Relaxed structures: I4/mcm Co2B(110) on P4/nmm TaMoN(001)

3 cells of Co2B(110) on 5 of TaMoN(001), with [001] along [110]; the film is strained by +4.2% and +2.4% in the plane and −3.6% along its normal. The learned potential PET-MAD placed the film on the substrate, for up to three pairs of terminations. DFT then relaxed up to 6 Å on each side of the interface, with the rest of the substrate held and the rest of the film rigid, and the same atoms of each slab alone.

The interface (24 B, 48 Co, 20 Mo, 20 N and 20 Ta atoms), relaxed in r2SCAN+rVV10:
132
Lattice="3.0719 3.0719 0 -9.2156 6.1437 0 0 0 40.96" pbc="T T F"
N -0.003 1.529 6.526
N -6.147 4.601 6.526
N -3.075 4.601 6.526
N -0.003 4.601 6.526
N -6.147 7.673 6.526
Ta -1.538 3.066 6.89
Ta 1.534 3.066 6.89
Ta -7.682 6.137 6.89
Ta -4.61 6.137 6.89
Ta -1.538 6.137 6.89
Mo -0.004 1.532 8.721
Mo -6.148 4.604 8.721
Mo -3.076 4.604 8.721
Mo -0.004 4.604 8.721
Mo -6.148 7.676 8.721
Mo -1.542 3.068 10.207
Mo 1.53 3.068 10.207
Mo -7.686 6.14 10.207
Mo -4.614 6.14 10.207
Mo -1.542 6.14 10.207
Ta 0 1.536 12.042
Ta -6.144 4.608 12.042
Ta -3.072 4.608 12.042
Ta 0 4.608 12.042
Ta -6.144 7.68 12.042
N -4.608 3.072 12.38
N -1.536 3.072 12.38
N 1.536 3.072 12.38
N -7.68 6.144 12.38
N -4.608 6.144 12.38
N 0 1.536 14.297
N -6.144 4.608 14.297
N -3.072 4.608 14.297
N 0 4.608 14.297
N -6.144 7.68 14.297
Ta -4.608 3.072 14.635
Ta -1.536 3.072 14.635
Ta 1.536 3.072 14.635
Ta -7.68 6.144 14.635
Ta -4.608 6.144 14.635
Mo -0.026 1.562 16.478
Mo -6.128 4.594 16.468
Mo -3.061 4.597 16.504
Mo -0.012 4.62 16.497
Mo -6.148 7.686 16.453
Mo -7.681 6.146 17.867
Mo 1.499 3.108 17.958
Mo -4.598 6.136 17.956
Mo -1.516 6.124 18.04
Mo -1.55 3.087 18.103
Ta -6.155 7.69 19.745
Ta 0.06 1.479 19.853
Ta -6.188 4.65 19.945
Ta -3.127 4.662 19.982
N -7.686 6.15 19.97
N 1.571 3.042 20.122
N -4.641 6.176 20.148
N -4.637 3.099 20.152
Ta 0.048 4.562 20.204
N -1.486 3.023 20.341
Co 1.934 2.673 22.047
Co -4.579 3.053 22.057
Co -5.412 6.96 22.097
Co -2.158 3.702 22.207
Co -0.517 2.056 22.263
Co -6.242 4.714 22.501
Co -7.954 6.425 23.081
Co 0.225 4.388 23.154
Co -3.769 5.315 23.233
B -0.862 0.714 23.748
B 0.826 2.406 23.751
B -3.407 3.248 23.779
B -1.704 4.951 23.779
B -5.763 6.029 23.865
B -4.484 7.307 23.867
Co -6.431 7.974 24.304
Co -1.299 2.841 24.378
Co -5.335 3.808 24.413
Co 0.403 1.138 25.45
Co -7.063 5.536 25.435
Co 1.119 3.497 25.513
Co -2.949 4.494 25.501
Co -0.589 5.204 25.515
Co -4.675 6.218 25.564
Co -6.395 7.938 26.645
Co -1.268 2.81 26.669
Co -5.369 3.84 26.686
B -0.757 0.765 27.207
B 0.778 2.301 27.207
B -3.317 3.325 27.207
B -1.781 4.861 27.207
B -5.877 5.885 27.207
B -4.341 7.421 27.207
Co 0.267 4.349 27.753
Co -3.829 5.373 27.753
Co -7.925 6.397 27.753
Co -0.407 1.951 28.882
Co 1.964 2.652 28.882
Co -2.132 3.675 28.882
Co -6.228 4.699 28.882
Co -1.431 6.046 28.882
Co -5.527 7.07 28.882
Co 0.267 4.349 30.01
Co -3.829 5.373 30.01
Co -7.925 6.397 30.01
B -0.757 0.765 30.556
B 0.778 2.301 30.556
B -3.317 3.325 30.556
B -1.781 4.861 30.556
B -5.877 5.885 30.556
B -4.341 7.421 30.556
Co -1.269 2.813 31.102
Co -5.365 3.837 31.102
Co -6.389 7.933 31.102
Co 0.428 1.116 32.231
Co 1.129 3.487 32.231
Co -2.967 4.511 32.231
Co -0.596 5.211 32.231
Co -7.063 5.534 32.231
Co -4.692 6.235 32.231
Co -1.269 2.813 33.359
Co -5.365 3.837 33.359
Co -6.389 7.933 33.359
B -0.757 0.765 33.905
B 0.778 2.301 33.905
B -3.317 3.325 33.905
B -1.781 4.861 33.905
B -5.877 5.885 33.905
B -4.341 7.421 33.905
Co 0.267 4.349 34.452
Co -3.829 5.373 34.452
Co -7.925 6.397 34.452

The strained slab of I4/mcm Co2B(110) alone (24 B and 48 Co atoms), relaxed in r2SCAN+rVV10:
72
Lattice="3.0719 3.0719 0 -9.2156 6.1437 0 0 0 25.6" pbc="T T F"
Co 1.94 2.675 6.626
Co -2.141 3.685 6.644
Co -0.445 1.987 6.743
Co -6.241 4.712 6.658
Co -1.464 6.08 6.75
Co -5.571 7.114 6.766
Co 0.217 4.398 7.587
Co -3.88 5.422 7.58
Co -7.985 6.456 7.588
B -0.868 0.708 8.288
B 0.836 2.411 8.29
B -3.257 3.437 8.294
B -1.893 4.801 8.292
B -5.985 5.839 8.293
B -4.296 7.528 8.296
Co -1.262 2.805 8.845
Co -5.357 3.828 8.844
Co -6.389 7.932 8.847
Co -4.731 6.273 9.95
Co 0.386 1.156 9.953
Co 1.105 3.512 9.999
Co -2.993 4.538 10
Co -0.638 5.252 9.95
Co -7.088 5.561 9.999
Co -1.288 2.832 11.153
Co -5.385 3.858 11.153
Co -6.407 7.952 11.153
B -0.783 0.791 11.69
B 0.753 2.327 11.69
B -3.343 3.351 11.69
B -1.807 4.887 11.69
B -5.903 5.911 11.69
B -4.367 7.447 11.69
Co 0.241 4.375 12.236
Co -3.855 5.399 12.236
Co -7.951 6.423 12.236
Co -0.433 1.977 13.364
Co 1.938 2.678 13.364
Co -2.158 3.702 13.364
Co -6.254 4.725 13.364
Co -1.457 6.072 13.364
Co -5.553 7.096 13.364
Co 0.241 4.375 14.493
Co -3.855 5.399 14.493
Co -7.951 6.423 14.493
B -0.783 0.791 15.039
B 0.753 2.327 15.039
B -3.343 3.351 15.039
B -1.807 4.887 15.039
B -5.903 5.911 15.039
B -4.367 7.447 15.039
Co -1.295 2.839 15.585
Co -5.391 3.863 15.585
Co -6.415 7.959 15.585
Co 0.402 1.142 16.713
Co 1.103 3.513 16.713
Co -2.993 4.537 16.713
Co -0.622 5.237 16.713
Co -7.089 5.56 16.713
Co -4.718 6.261 16.713
Co -1.295 2.839 17.842
Co -5.391 3.863 17.842
Co -6.415 7.959 17.842
B -0.783 0.791 18.388
B 0.753 2.327 18.388
B -3.343 3.351 18.388
B -1.807 4.887 18.388
B -5.903 5.911 18.388
B -4.367 7.447 18.388
Co 0.241 4.375 18.934
Co -3.855 5.399 18.934
Co -7.951 6.423 18.934

The interface (24 B, 48 Co, 20 Mo, 20 N and 20 Ta atoms), relaxed in r2SCAN+rVV10:
132
Lattice="3.0719 3.0719 0 -9.2156 6.1437 0 0 0 40.96" pbc="T T F"
N -0.003 1.529 6.5
N -6.147 4.601 6.5
N -3.075 4.601 6.5
N -0.003 4.601 6.5
N -6.147 7.673 6.5
Ta -1.538 3.066 6.864
Ta 1.534 3.066 6.864
Ta -7.682 6.137 6.864
Ta -4.61 6.137 6.864
Ta -1.538 6.137 6.864
Mo -0.004 1.532 8.695
Mo -6.148 4.604 8.695
Mo -3.076 4.604 8.695
Mo -0.004 4.604 8.695
Mo -6.148 7.676 8.695
Mo -1.542 3.068 10.181
Mo 1.53 3.068 10.181
Mo -7.686 6.14 10.181
Mo -4.614 6.14 10.181
Mo -1.542 6.14 10.181
Ta 0 1.536 12.016
Ta -6.144 4.608 12.016
Ta -3.072 4.608 12.016
Ta 0 4.608 12.016
Ta -6.144 7.68 12.016
N -4.608 3.072 12.354
N -1.536 3.072 12.354
N 1.536 3.072 12.354
N -7.68 6.144 12.354
N -4.608 6.144 12.354
N 0 1.536 14.271
N -6.144 4.608 14.271
N -3.072 4.608 14.271
N 0 4.608 14.271
N -6.144 7.68 14.271
Ta -4.608 3.072 14.609
Ta -1.536 3.072 14.609
Ta 1.536 3.072 14.609
Ta -7.68 6.144 14.609
Ta -4.608 6.144 14.609
Mo -0.012 1.547 16.442
Mo -6.134 7.67 16.439
Mo -6.125 4.589 16.451
Mo -3.067 4.603 16.483
Mo -0.016 4.622 16.453
Mo 1.503 3.104 17.879
Mo -7.652 6.117 17.868
Mo -1.557 3.09 18.017
Mo -4.577 6.113 18
Mo -1.529 6.137 18.05
Ta 0.049 1.486 19.786
Ta -6.176 7.712 19.756
N -7.691 6.154 19.946
N 1.57 3.039 19.964
Ta -3.071 4.607 20.041
N -1.518 6.121 20.092
N -4.621 6.154 20.146
N -1.512 3.049 20.158
Ta -6.206 4.667 20.249
Ta 0.084 4.527 20.324
Co -0.702 2.239 22.048
Co -4.623 3.084 21.973
Co -5.393 6.923 21.967
B 0.007 0.261 22.52
B 1.271 1.528 22.52
B -2.714 2.526 22.633
B -0.994 4.248 22.633
B -5.239 5 22.605
B -3.468 6.773 22.606
Co 1.016 3.591 23.041
Co -3.117 4.649 23.045
Co -7.267 5.726 22.993
Co -6.555 8.085 24.042
Co -4.782 6.316 24.216
Co 0.289 1.243 24.316
Co -1.457 2.989 24.259
Co -5.501 3.962 24.317
Co -0.741 5.346 24.302
Co 0.984 3.621 25.383
Co -3.12 4.653 25.409
Co -7.235 5.695 25.363
B 1.578 1.632 25.908
B 2.972 3.027 25.909
B -5.144 5.218 25.946
B -3.685 6.676 25.946
B -2.6 2.611 25.957
B -1.078 4.133 25.958
Co -0.554 2.088 26.482
Co -4.667 3.128 26.504
Co -5.688 7.221 26.46
Co 1.835 2.769 27.651
Co -2.261 3.793 27.651
Co 0.11 4.494 27.651
Co -6.356 4.817 27.651
Co -3.985 5.518 27.651
Co -8.081 6.542 27.651
Co -0.563 2.096 28.779
Co -4.659 3.12 28.779
Co -5.683 7.215 28.779
B -0.051 0.048 29.325
B 1.485 1.584 29.325
B -2.611 2.608 29.325
B -1.075 4.144 29.325
B -5.171 5.168 29.325
B -3.635 6.704 29.325
Co 0.973 3.632 29.872
Co -3.123 4.656 29.872
Co -7.219 5.68 29.872
Co 0.299 1.233 31
Co -1.426 2.958 31
Co -5.521 3.982 31
Co -0.725 5.329 31
Co -4.821 6.353 31
Co -6.545 8.078 31
Co 0.973 3.632 32.128
Co -3.123 4.656 32.128
Co -7.219 5.68 32.128
B -0.051 0.048 32.675
B 1.485 1.584 32.675
B -2.611 2.608 32.675
B -1.075 4.144 32.675
B -5.171 5.168 32.675
B -3.635 6.704 32.675
Co -0.563 2.096 33.221
Co -4.659 3.12 33.221
Co -5.683 7.215 33.221
Co 1.835 2.769 34.349
Co -2.261 3.793 34.349
Co 0.11 4.494 34.349
Co -6.356 4.817 34.349
Co -3.985 5.518 34.349
Co -8.081 6.542 34.349

The strained slab of I4/mcm Co2B(110) alone (24 B and 48 Co atoms), relaxed in r2SCAN+rVV10:
72
Lattice="3.0719 3.0719 0 -9.2156 6.1437 0 0 0 25.6" pbc="T T F"
Co -0.599 2.137 6.688
Co -4.697 3.168 6.686
Co -5.718 7.259 6.688
B -2.669 2.404 7.145
B -0.869 4.203 7.143
B -4.961 5.231 7.141
B -9.059 6.254 7.14
B -3.688 6.506 7.143
B -7.788 7.527 7.144
Co 1.115 3.495 7.598
Co -2.98 4.521 7.597
Co -7.077 5.546 7.599
Co -1.41 2.945 8.802
Co -5.503 3.972 8.803
Co -6.527 8.068 8.801
Co 0.341 1.197 8.872
Co -0.685 5.293 8.871
Co -4.778 6.319 8.871
Co 1.024 3.584 9.967
Co -3.07 4.609 9.967
Co -7.166 5.633 9.967
B -0.005 0.006 10.538
B 1.53 1.543 10.537
B -2.568 2.564 10.537
B -1.028 4.103 10.538
B -5.124 5.128 10.537
B -3.589 6.663 10.537
Co -0.529 2.065 11.06
Co -4.623 3.09 11.06
Co -5.647 7.185 11.06
Co 1.88 2.73 12.236
Co -2.216 3.754 12.236
Co 0.155 4.455 12.236
Co -6.312 4.778 12.236
Co -3.941 5.479 12.236
Co -8.037 6.503 12.236
Co -0.519 2.057 13.364
Co -4.614 3.081 13.364
Co -5.638 7.177 13.364
B -0.007 0.009 13.91
B 1.529 1.545 13.91
B -2.567 2.569 13.91
B -1.031 4.105 13.91
B -5.126 5.129 13.91
B -3.591 6.665 13.91
Co 1.017 3.593 14.457
Co -3.078 4.617 14.457
Co -7.174 5.641 14.457
Co 0.344 1.194 15.585
Co -1.381 2.919 15.585
Co -5.477 3.943 15.585
Co -0.68 5.29 15.585
Co -4.776 6.314 15.585
Co -6.501 8.039 15.585
Co 1.017 3.593 16.713
Co -3.078 4.617 16.713
Co -7.174 5.641 16.713
B -0.007 0.009 17.26
B 1.529 1.545 17.26
B -2.567 2.569 17.26
B -1.031 4.105 17.26
B -5.126 5.129 17.26
B -3.591 6.665 17.26
Co -0.519 2.057 17.806
Co -4.614 3.081 17.806
Co -5.638 7.177 17.806
Co 1.88 2.73 18.934
Co -2.216 3.754 18.934
Co 0.155 4.455 18.934
Co -6.312 4.778 18.934
Co -3.941 5.479 18.934
Co -8.037 6.503 18.934
